Relaxed crystal structures

CoOsF6 (R-3), relaxed in r2SCAN+U:
{"group": "R-3", "cell": {"a": 5.045, "c": 13.806}, "sites": [["Co", "3a", 0, 0, 0], ["Os", "3b", 0, 0, 0.5], ["F", "18f", 0.0105, 0.362, 0.2489]]}

Rb2CoF6 (Fm-3m), relaxed in r2SCAN+U:
{"group": "Fm-3m", "cell": {"a": 8.422}, "sites": [["Co", "4a", 0, 0, 0], ["Rb", "8c", 0.25, 0.25, 0.25], ["F", "24e", 0.2125, 0, 0]]}

Co2ClF3 (R-3m), relaxed in r2SCAN+U:
{"group": "R-3m", "cell": {"a": 6.556, "c": 15.022}, "sites": [["Co", "3b", 0, 0, 0.5], ["Co", "9e", 0.5, 0, 0], ["Cl", "6c", 0, 0, 0.2317], ["F", "18h", 0.1993, -0.1993, 0.0743]]}

CoCrF5 (C2/c), relaxed in r2SCAN+U:
{"group": "C2/c", "cell": {"a": 7.258, "b": 7.424, "c": 7.179, "beta": 119.66}, "sites": [["Cr", "4a", 0, 0, 0], ["Co", "4b", 0, 0.5, 0], ["F", "4e", 0, 0.0755, 0.25], ["F", "8f", 0.3037, -0.027, 0.1567], ["F", "8f", 0.025, 0.2468, -0.0471]]}

CoMnF6 (P-1), relaxed in r2SCAN+U:
{"group": "P-1", "cell": {"a": 4.911, "b": 4.925, "c": 5.251, "alpha": 62.54, "beta": 62.85, "gamma": 61.11}, "sites": [["Co", "1a", 0, 0, 0], ["Mn", "1h", 0.5, 0.5, 0.5], ["F", "2i", 0.1414, 0.7285, 0.7376], ["F", "2i", 0.2643, 0.6048, 0.2634], ["F", "2i", 0.3948, 0.1339, 0.7357]]}
